Relaxed structures: Fm-3m CdF2(111) on F-43m ZnSe(111)A

4 cells of CdF2(111) on 4 of ZnSe(111)A, with [01-1] along [10-1]; the film is strained by +5.0% and +5.0% in the plane and −5.5% along its normal. The learned potential PET-MAD placed the film on the substrate, for up to three pairs of terminations. DFT then relaxed up to 6 Å on each side of the interface, with the rest of the substrate held and the rest of the film rigid, and the same atoms of each slab alone.

The interface (24 Cd, 48 F, 28 Se and 28 Zn atoms), relaxed in r2SCAN+rVV10:
128
Lattice="7.9828 0 0 -3.9914 6.9133 0 0 0 53.76" pbc="T T F"
Se 3.997 2.266 7.34
Se -1.95 5.787 7.346
Se 1.966 5.786 7.341
Zn 4 0.006 8.319
Zn 2.423 3.704 8.368
Zn 5.571 3.703 8.369
Zn 3.998 6.431 8.368
Se 0.004 0.018 10.742
Se 1.983 3.449 10.741
Se -1.98 3.45 10.745
Se 3.994 0.002 10.769
Zn 2.017 1.144 11.566
Zn 5.972 1.144 11.565
Zn 0.002 4.631 11.565
Zn 3.991 4.611 11.574
Se 1.996 1.152 14.011
Se 5.987 1.152 14.011
Se 0 4.609 14.011
Se 3.991 4.609 14.011
Zn 0 2.304 14.826
Zn 3.991 2.304 14.826
Zn -1.996 5.761 14.826
Zn 1.996 5.761 14.826
Se 0 2.304 17.27
Se 3.991 2.304 17.27
Se -1.996 5.761 17.27
Se 1.996 5.761 17.27
Zn 0 0 18.085
Zn 3.991 0 18.085
Zn -1.996 3.457 18.085
Zn 1.996 3.457 18.085
Se 0 0 20.529
Se 3.991 0 20.529
Se -1.996 3.457 20.529
Se 1.996 3.457 20.529
Zn 1.996 1.152 21.344
Zn 5.987 1.152 21.344
Zn 0 4.609 21.344
Zn 3.991 4.609 21.344
Se 1.996 1.152 23.788
Se 5.987 1.152 23.788
Se 0 4.609 23.788
Se 3.991 4.609 23.788
Zn -0.011 2.289 24.606
Zn -2.006 5.767 24.555
Zn 2.003 5.778 24.607
Zn 4.01 2.293 24.659
Se -2.12 5.832 26.979
Se 4.164 2.204 27.084
Se 0.002 2.316 27.063
Se 1.985 5.751 27.065
Zn 2.131 3.377 27.58
Zn 7.926 0.032 27.855
Zn -1.856 3.613 27.983
Zn -0.067 6.713 27.984
F -0.536 4.918 29.105
F 4.17 0.338 29.93
F 5.785 3.123 29.928
F -3.905 6.863 29.896
Se 2.18 3.345 29.991
Cd 2.147 0.985 30.978
Cd 4.211 4.542 30.983
Cd 6.01 1.133 31.073
Cd 0.138 4.524 31.1
F -1.884 5.689 31.581
F -0.176 2.233 31.765
F 1.963 5.942 31.764
F 4.22 2.178 31.923
F 1.991 1.036 33.208
F 4.083 4.668 33.212
F 0.043 4.579 33.318
F 6.088 1.088 33.482
Cd 0.054 2.236 33.997
Cd -1.94 5.724 33.994
Cd 2.077 5.742 33.997
Cd 4.067 2.255 34.051
F 2.079 3.403 34.663
F -1.957 3.464 34.696
F -3.885 6.85 34.724
F 0.008 6.869 34.696
F 0.06 2.265 36.236
F 4.051 2.265 36.236
F -1.936 5.722 36.236
F 2.056 5.722 36.236
Cd -1.934 3.416 36.934
Cd 2.058 3.416 36.934
Cd -3.929 6.873 36.934
Cd 0.062 6.873 36.934
F 2.06 1.11 37.633
F 6.052 1.11 37.633
F 0.065 4.567 37.633
F 4.056 4.567 37.633
F -1.936 3.418 39.171
F 2.056 3.418 39.171
F -3.932 6.874 39.171
F 0.06 6.874 39.171
Cd 2.058 1.112 39.87
Cd 6.049 1.112 39.87
Cd 0.062 4.568 39.87
Cd 4.053 4.568 39.87
F 0.065 2.262 40.569
F 4.056 2.262 40.569
F -1.931 5.719 40.569
F 2.06 5.719 40.569
F 2.059 1.111 42.099
F 6.05 1.111 42.099
F 0.063 4.567 42.099
F 4.055 4.567 42.099
Cd 0.064 2.264 42.798
Cd 4.055 2.264 42.798
Cd -1.932 5.72 42.798
Cd 2.059 5.72 42.798
F -1.933 3.416 43.472
F 2.059 3.416 43.472
F -3.929 6.873 43.472
F 0.063 6.873 43.472
F 0.062 2.266 45.028
F 4.054 2.266 45.028
F -1.933 5.723 45.028
F 2.058 5.723 45.028
Cd -1.934 3.421 45.727
Cd 2.058 3.421 45.727
Cd -3.929 6.878 45.727
Cd 0.062 6.878 45.727
F 2.055 1.113 46.388
F 6.046 1.113 46.388
F 0.059 4.57 46.388
F 4.05 4.57 46.388

The strained slab of Fm-3m CdF2(111) alone (24 Cd and 48 F atoms), relaxed in r2SCAN+rVV10:
72
Lattice="7.9828 0 0 -3.9914 6.9133 0 0 0 30.24" pbc="T T F"
F -1.937 3.426 7.144
F 2.054 3.425 7.144
F -3.933 6.881 7.144
F 0.06 6.882 7.143
Cd 2.055 1.121 7.814
Cd 6.046 1.12 7.813
Cd 0.058 4.578 7.813
Cd 4.051 4.577 7.813
F 0.058 2.273 8.492
F 4.05 2.272 8.492
F -1.938 5.731 8.493
F 2.054 5.728 8.492
F 2.052 1.12 10.052
F 6.044 1.12 10.051
F 0.057 4.576 10.051
F 4.048 4.577 10.051
Cd 0.057 2.271 10.731
Cd 4.048 2.272 10.731
Cd -1.939 5.728 10.731
Cd 2.052 5.728 10.731
F -1.94 3.422 11.418
F 2.051 3.424 11.419
F -3.935 6.879 11.419
F 0.056 6.879 11.419
F 0.057 2.27 12.958
F 4.048 2.27 12.958
F -1.939 5.727 12.958
F 2.053 5.727 12.958
Cd -1.937 3.421 13.656
Cd 2.054 3.421 13.656
Cd -3.933 6.878 13.656
Cd 0.059 6.878 13.656
F 2.057 1.115 14.355
F 6.048 1.115 14.355
F 0.061 4.571 14.355
F 4.053 4.571 14.355
F -1.939 3.422 15.893
F 2.053 3.422 15.893
F -3.935 6.879 15.893
F 0.057 6.879 15.893
Cd 2.054 1.116 16.592
Cd 6.046 1.116 16.592
Cd 0.059 4.573 16.592
Cd 4.05 4.573 16.592
F 0.061 2.267 17.291
F 4.053 2.267 17.291
F -1.934 5.724 17.291
F 2.057 5.724 17.291
F 2.056 1.115 18.821
F 6.047 1.115 18.821
F 0.06 4.572 18.821
F 4.052 4.572 18.821
Cd 0.061 2.268 19.52
Cd 4.052 2.268 19.52
Cd -1.935 5.725 19.52
Cd 2.056 5.725 19.52
F -1.936 3.421 20.194
F 2.056 3.421 20.194
F -3.932 6.877 20.194
F 0.06 6.877 20.194
F 0.059 2.271 21.75
F 4.051 2.271 21.75
F -1.936 5.728 21.75
F 2.055 5.728 21.75
Cd -1.937 3.425 22.449
Cd 2.055 3.425 22.449
Cd -3.933 6.882 22.449
Cd 0.059 6.882 22.449
F 2.051 1.118 23.11
F 6.043 1.118 23.11
F 0.056 4.575 23.11
F 4.047 4.575 23.11

The interface (24 Cd, 48 F, 28 Se and 28 Zn atoms), relaxed in r2SCAN+rVV10:
128
Lattice="7.9828 0 0 -3.9914 6.9133 0 0 0 51.84" pbc="T T F"
Zn 5.972 1.14 6.573
Se -1.987 5.759 7.239
Se -0.062 2.266 7.337
Se 4.044 2.282 7.366
Se 2.007 5.814 7.371
Zn 1.977 3.442 8.103
Zn -1.993 3.614 8.287
Zn -3.844 6.835 8.288
Zn -0.131 6.833 8.291
Se 1.993 3.455 10.582
Se -1.996 3.461 10.712
Se -3.987 6.91 10.714
Se -0.004 6.912 10.717
Zn 1.996 1.152 11.486
Zn 5.987 1.152 11.486
Zn 0 4.609 11.486
Zn 3.991 4.609 11.486
Se 1.996 1.152 13.93
Se 5.987 1.152 13.93
Se 0 4.609 13.93
Se 3.991 4.609 13.93
Zn 0 2.304 14.745
Zn 3.991 2.304 14.745
Zn -1.996 5.761 14.745
Zn 1.996 5.761 14.745
Se 0 2.304 17.189
Se 3.991 2.304 17.189
Se -1.996 5.761 17.189
Se 1.996 5.761 17.189
Zn 0 0 18.004
Zn 3.991 0 18.004
Zn -1.996 3.457 18.004
Zn 1.996 3.457 18.004
Se 0 0 20.448
Se 3.991 0 20.448
Se -1.996 3.457 20.448
Se 1.996 3.457 20.448
Zn 1.996 1.152 21.263
Zn 5.987 1.152 21.263
Zn 0 4.609 21.263
Zn 3.991 4.609 21.263
Se 5.99 1.149 23.701
Se 1.987 1.15 23.701
Se -0.006 4.61 23.727
Se 3.987 4.614 23.701
Zn -0.002 2.297 24.544
Zn 3.99 2.303 24.463
Zn -2.006 5.765 24.547
Zn 2 5.763 24.544
Se 3.994 2.299 26.939
Se 0 2.101 26.99
Se -2.191 5.869 26.992
Se 2.169 5.857 26.99
Zn -1.87 3.533 27.272
Zn 1.875 3.522 27.272
Zn -0.007 6.76 27.273
F -1.98 3.468 29.299
F 1.971 3.466 29.301
F -0.007 6.887 29.3
F 3.984 6.912 29.636
Cd -0.005 2.246 29.925
Cd -2.052 5.788 29.925
Cd 2.039 5.787 29.924
Cd 3.986 2.303 29.977
F 2.077 1.2 30.627
F 5.894 1.201 30.627
F 3.987 4.508 30.628
F -0.004 4.607 30.608
F -0.005 2.279 32.152
F 3.987 2.302 32.246
F -2.02 5.769 32.152
F 2.011 5.77 32.151
Cd -0.005 4.606 32.837
Cd 1.99 1.149 32.857
Cd 5.983 1.149 32.857
Cd 3.987 4.607 32.858
F -1.979 3.466 33.54
F 1.969 3.467 33.54
F -0.005 6.886 33.541
F 3.987 6.911 33.549
F 1.991 1.15 35.078
F 5.983 1.15 35.078
F -0.004 4.607 35.078
F 3.987 4.607 35.078
Cd 1.991 3.452 35.777
Cd 5.982 3.452 35.777
Cd -0.005 6.909 35.777
Cd 3.987 6.909 35.777
F -0.005 2.297 36.476
F 3.986 2.297 36.476
F -2.001 5.753 36.476
F 1.991 5.753 36.476
F 1.991 3.454 38.014
F 5.983 3.454 38.014
F -0.005 6.911 38.014
F 3.987 6.911 38.014
Cd -0.005 2.3 38.713
Cd 3.986 2.3 38.713
Cd -2.001 5.756 38.713
Cd 1.991 5.756 38.713
F 1.991 1.145 39.412
F 5.982 1.145 39.412
F -0.005 4.601 39.412
F 3.987 4.601 39.412
F -0.005 2.298 40.942
F 3.986 2.298 40.942
F -2.001 5.755 40.942
F 1.991 5.755 40.942
Cd 1.992 1.146 41.641
Cd 5.983 1.146 41.641
Cd -0.004 4.603 41.641
Cd 3.987 4.603 41.641
F 1.991 3.451 42.315
F 5.983 3.451 42.315
F -0.004 6.908 42.315
F 3.987 6.908 42.315
F 1.993 1.148 43.871
F 5.985 1.148 43.871
F -0.002 4.605 43.871
F 3.989 4.605 43.871
Cd 1.995 3.454 44.57
Cd 5.986 3.454 44.57
Cd -0.001 6.911 44.57
Cd 3.991 6.911 44.57
F -0.005 2.303 45.231
F 3.986 2.303 45.231
F -2.001 5.76 45.231
F 1.991 5.76 45.231
